Relaxed surfaces of Co7Ni2 (P-31m)

Miller indices refer to the conventional cell with roughly a = 4.3 Å, c = 6.1 Å. A slab's termination, or an adsorbate's site, needn't be the most stable one. Unless it was free, the lattice is the bulk crystal's, which may come from another functional.

A (0001) slab (14 Co and 4 Ni atoms, net moment 26.7 μB), relaxed in RPBE with the first 9 atoms held:
18
Lattice="4.3498 0 0 -2.1749 3.767 0 0 0 24.27" pbc="T T F"
Co 1.447 0 5.794
Co -0.723 1.253 5.794
Co 1.452 2.514 5.794
Co 2.899 0 7.77
Co 0.726 1.257 7.77
Co -1.449 2.51 7.77
Co 0 0 9.853
Ni 2.175 1.256 9.853
Ni 0 2.511 9.853
Co 1.446 0 11.902
Co -0.723 1.252 11.902
Co 1.452 2.515 11.902
Co 2.903 0 13.955
Co 0.724 1.253 13.955
Co -1.451 2.514 13.955
Co 0 0 15.927
Ni 2.175 1.256 15.974
Ni 0 2.511 15.974

A (0001) slab with O added as an adsorbate (42 Co, 12 Ni and 1 O atoms, net moment 80.7 μB), relaxed in RPBE with the first 27 atoms held:
55
Lattice="0 7.534 0 -6.5247 3.767 0 0 0 24.27" pbc="T T F"
Co 0 0 5.825
Ni -2.175 1.256 5.779
Ni -4.35 2.511 5.779
Ni 0 2.511 5.779
Co -2.175 3.767 5.825
Ni -4.35 5.023 5.779
Ni 0 5.023 5.779
Ni -2.175 6.278 5.779
Co -4.35 7.534 5.825
Co -1.452 2.514 7.799
Co -3.622 3.767 7.799
Co -5.801 5.02 7.799
Co -1.452 5.02 7.799
Co -3.626 6.281 7.799
Co -5.797 7.534 7.799
Co -1.447 7.534 7.799
Co -3.626 8.787 7.799
Co -5.801 10.048 7.799
Co -0.724 1.254 9.853
Co -2.899 2.513 9.853
Co -5.077 3.767 9.853
Co -0.727 3.767 9.853
Co -2.899 5.021 9.853
Co -5.074 6.28 9.853
Co -0.724 6.28 9.853
Co -2.902 7.534 9.853
Co -5.074 8.788 9.853
Ni -2.174 1.256 11.905
Ni -4.35 2.512 11.905
Co -6.524 3.769 11.894
Co -2.176 3.765 11.89
Ni -4.353 5.022 11.913
Ni -6.524 6.275 11.913
Ni -2.176 6.279 11.907
Co -4.352 7.531 11.888
Ni -6.524 8.789 11.907
Co -1.448 2.503 13.986
Co -3.633 3.764 13.986
Co -5.801 5.02 14.002
Co -1.451 5.022 13.967
Co -3.632 6.278 13.986
Co -5.796 7.528 13.986
Co -1.449 7.539 13.986
Co -3.625 8.789 13.965
Co -5.796 10.048 13.986
Co -2.903 2.505 15.936
Co -0.745 3.797 15.937
Co -2.864 5.02 15.937
Co -0.742 6.25 15.937
Co -2.908 7.542 15.935
Co -5.064 8.787 15.935
Co -0.774 1.255 16.04
Co -5.051 3.724 16.04
Co -5.051 6.319 16.042
O -5.801 5.02 17.163

A (0001) slab with O added as an adsorbate (42 Co, 12 Ni and 1 O atoms, net moment 80.8 μB), relaxed in RPBE with the first 27 atoms held:
55
Lattice="0 7.534 0 -6.5247 3.767 0 0 0 24.27" pbc="T T F"
Co 0 0 5.825
Ni -2.175 1.256 5.779
Ni -4.35 2.511 5.779
Ni 0 2.511 5.779
Co -2.175 3.767 5.825
Ni -4.35 5.023 5.779
Ni 0 5.023 5.779
Ni -2.175 6.278 5.779
Co -4.35 7.534 5.825
Co -1.452 2.514 7.799
Co -3.622 3.767 7.799
Co -5.801 5.02 7.799
Co -1.452 5.02 7.799
Co -3.626 6.281 7.799
Co -5.797 7.534 7.799
Co -1.447 7.534 7.799
Co -3.626 8.787 7.799
Co -5.801 10.048 7.799
Co -0.724 1.254 9.853
Co -2.899 2.513 9.853
Co -5.077 3.767 9.853
Co -0.727 3.767 9.853
Co -2.899 5.021 9.853
Co -5.074 6.28 9.853
Co -0.724 6.28 9.853
Co -2.902 7.534 9.853
Co -5.074 8.788 9.853
Co -0.003 0.002 11.891
Ni -2.175 1.256 11.919
Ni -0.007 2.509 11.908
Co -2.174 3.763 11.891
Ni -4.35 5.023 11.915
Ni 0 5.023 11.893
Ni -2.174 6.286 11.908
Co -4.347 7.536 11.891
Ni -4.344 10.041 11.908
Co -1.453 2.507 14.015
Co -3.624 3.763 13.978
Co -5.804 5.024 13.978
Co -1.451 5.021 13.953
Co -3.622 6.281 13.978
Co -5.798 7.534 13.953
Co -1.452 7.539 14.015
Co -3.62 8.789 14.015
Co -5.8 10.047 13.953
Co -5.075 3.769 15.937
Co -0.711 3.799 15.928
Co -2.901 5.021 15.937
Co -5.073 6.278 15.937
Co -0.704 6.251 15.928
Co -5.109 8.786 15.928
Co -0.694 1.251 16.067
Co -2.911 2.54 16.067
Co -2.919 7.51 16.067
O -2.175 1.256 17.221

A (0001) slab with O added as an adsorbate (42 Co, 12 Ni and 1 O atoms, net moment 80.5 μB), relaxed in RPBE with the first 27 atoms held:
55
Lattice="0 7.534 0 -6.5247 3.767 0 0 0 24.27" pbc="T T F"
Co -0.723 1.253 5.794
Co -2.898 2.514 5.794
Co -5.078 3.767 5.794
Co -0.728 3.767 5.794
Co -2.898 5.02 5.794
Co -5.073 6.281 5.794
Co -0.723 6.281 5.794
Co -2.903 7.534 5.794
Co -5.073 8.787 5.794
Co -1.449 2.51 7.77
Co -3.626 3.767 7.77
Co -5.799 5.024 7.77
Co -1.449 5.024 7.77
Co -3.624 6.277 7.77
Co -5.801 7.534 7.77
Co -1.451 7.534 7.77
Co -3.624 8.791 7.77
Co -5.799 10.044 7.77
Co 0 0 9.853
Ni -2.175 1.256 9.853
Ni -4.35 2.511 9.853
Ni 0 2.511 9.853
Co -2.175 3.767 9.853
Ni -4.35 5.023 9.853
Ni 0 5.023 9.853
Ni -2.175 6.278 9.853
Co -4.35 7.534 9.853
Co -0.719 1.254 11.907
Co -2.898 2.515 11.919
Co -5.08 3.772 11.907
Co -0.726 3.764 11.905
Co -2.902 5.02 11.905
Co -5.073 6.281 11.906
Co -0.724 6.279 11.898
Co -2.91 7.528 11.903
Co -5.075 8.778 11.903
Co -5.803 5.017 13.949
Co -1.455 5.015 13.937
Co -1.457 7.536 13.935
Co -3.623 8.792 13.943
Co -5.795 10.041 13.935
Co -1.442 2.512 13.961
Co -3.629 3.774 13.961
Co -3.635 6.283 13.959
Co -5.79 7.528 13.959
Co -2.184 3.752 15.903
Co -0.023 7.494 15.891
Ni -0.02 5.047 15.95
Ni -2.144 6.273 15.95
Co -4.341 7.548 16.025
Ni -2.187 8.78 15.954
Ni -4.352 10.03 15.954
Ni -0.035 2.505 16.079
Ni -4.338 4.99 16.079
O -5.052 6.317 17.196

A (0001) slab (14 Co and 4 Ni atoms, net moment 28.4 μB), relaxed in r2SCAN with the first 6 atoms held:
18
Lattice="4.2803 0 0 -2.1402 3.7069 0 0 0 24.1179" pbc="T T F"
Co 0 0 11.045
Ni 2.14 1.236 11.045
Ni 0 2.471 11.045
Co 1.43 0 13.073
Co -0.715 1.239 13.073
Co 1.425 2.468 13.073
Co 1.419 0 7.061
Co -0.71 1.229 7.061
Co 1.431 2.478 7.061
Co 2.843 0 9.003
Co 0.719 1.245 9.003
Co -1.421 2.462 9.003
Co 2.853 0 15.111
Co 0.714 1.236 15.111
Co -1.427 2.471 15.111
Co 0 0 17.043
Ni 2.14 1.236 17.087
Ni 0 2.471 17.087

A (2-1-11) slab (42 Co and 12 Ni atoms, net moment 86.7 μB), relaxed in r2SCAN:
54
Lattice="7.4137 0 0 3.7069 6.4296 0 0 0 24.1223" pbc="T T F"
Ni 6.183 6.41 7.043
Ni 8.644 6.41 7.043
Co 1.239 2.128 7.08
Co 3.707 2.108 7.051
Co 6.175 2.128 7.08
Co 2.465 4.274 7.069
Co 4.949 4.274 7.069
Co 7.414 4.284 7.062
Co 3.707 6.419 7.09
Co 2.474 1.429 9.012
Co 4.939 1.429 9.012
Co 7.414 1.419 9.024
Co 3.707 3.562 9
Co 6.172 3.553 9.019
Co 8.655 3.553 9.019
Ni 4.953 5.712 9.031
Co 7.414 5.695 9.019
Ni 9.874 5.712 9.031
Co 1.242 0.729 11.065
Co 3.707 0.729 11.067
Co 6.172 0.729 11.065
Co 2.469 2.865 11.06
Co 4.944 2.865 11.06
Co 7.414 2.866 11.062
Co 3.707 5.018 11.055
Ni 6.181 5.007 11.055
Ni 8.646 5.007 11.055
Co 2.469 0.003 13.063
Co 4.944 0.003 13.063
Co 7.414 0.002 13.061
Co 1.242 2.139 13.057
Co 3.707 2.139 13.055
Co 6.172 2.139 13.057
Ni 2.474 4.291 13.067
Ni 4.939 4.291 13.067
Co 7.414 4.279 13.067
Co 2.474 1.439 15.11
Co 4.939 1.439 15.11
Co 7.414 1.448 15.098
Co 3.707 3.602 15.104
Ni 6.168 3.585 15.091
Ni 8.66 3.585 15.091
Co 4.948 5.744 15.104
Co 7.414 5.735 15.122
Co 9.879 5.744 15.104
Co 1.239 0.74 17.043
Co 6.175 0.74 17.043
Co 7.414 2.878 17.032
Co 3.707 0.76 17.072
Ni 2.476 2.888 17.08
Ni 4.938 2.888 17.08
Co 3.707 5.013 17.06
Co 6.172 5.023 17.053
Co 8.656 5.023 17.053

A (10-10) slab (21 Co and 6 Ni atoms, net moment 43.8 μB), relaxed in r2SCAN:
27
Lattice="4.2803 0 0 0 6.063 0 0 0 23.9114" pbc="T T F"
Ni 0 0 7.106
Co 1.432 2.021 7.162
Co 2.848 4.042 7.162
Co 2.14 0 8.233
Co 3.571 2.011 8.204
Co 0.71 4.052 8.204
Ni 0 0 9.485
Co 1.431 2.026 9.495
Co 2.849 4.037 9.495
Ni 2.14 0 10.72
Co 3.571 2.027 10.705
Co 0.709 4.036 10.705
Co 0 0 11.956
Co 1.431 2.031 11.956
Co 2.849 4.033 11.956
Ni 2.14 0 13.192
Co 3.571 2.027 13.206
Co 0.709 4.036 13.206
Ni 0 0 14.427
Co 1.431 2.026 14.416
Co 2.849 4.037 14.416
Co 2.14 0 15.678
Co 3.571 2.011 15.707
Co 0.71 4.052 15.707
Co 1.432 2.021 16.749
Co 2.848 4.042 16.749
Ni 0 0 16.806

A (2-1-12) slab (42 Co and 12 Ni atoms, net moment 86.9 μB), relaxed in r2SCAN with the first 24 atoms held:
54
Lattice="7.4137 0 0 0 7.4217 0 0 0 23.9248" pbc="T T F"
Ni 1.236 3.719 9.921
Co 3.707 3.719 9.921
Ni 6.178 3.719 9.921
Co 0 5.785 10.511
Co 2.468 5.788 10.507
Co 4.946 5.788 10.507
Co 1.239 0.415 11.084
Co 3.707 0.418 11.08
Co 6.175 0.415 11.084
Co 0 2.484 11.67
Ni 2.471 2.484 11.67
Ni 4.942 2.484 11.67
Co 1.239 4.554 12.255
Co 3.707 4.551 12.26
Co 6.175 4.554 12.255
Co 0 6.606 12.828
Co 2.468 6.603 12.833
Co 4.946 6.603 12.833
Ni 1.236 1.25 13.418
Co 3.707 1.25 13.418
Ni 6.178 1.25 13.418
Co 0 3.316 14.008
Co 2.468 3.32 14.003
Co 4.946 3.32 14.003
Co 0 0.857 7.141
Co 2.487 0.855 7.158
Co 4.927 0.855 7.158
Co 3.707 2.925 7.644
Co 1.244 2.892 7.664
Co 6.17 2.892 7.664
Co 0 4.942 8.224
Ni 2.47 4.935 8.194
Ni 4.944 4.935 8.194
Co 3.707 6.946 8.722
Co 1.234 6.981 8.73
Co 6.179 6.981 8.73
Co 2.463 1.636 9.325
Co 4.95 1.636 9.325
Co 0 1.663 9.317
Co 1.235 5.378 14.585
Co 3.707 5.387 14.573
Co 6.179 5.378 14.585
Co 0 0.042 15.194
Ni 2.469 0.055 15.202
Ni 4.944 0.055 15.202
Co 1.235 2.096 15.713
Co 3.707 2.072 15.709
Co 6.178 2.096 15.713
Co 2.455 4.142 16.25
Co 4.959 4.142 16.25
Co 0 4.176 16.284
Co 3.707 6.123 16.752
Ni 1.23 6.176 16.82
Ni 6.184 6.176 16.82
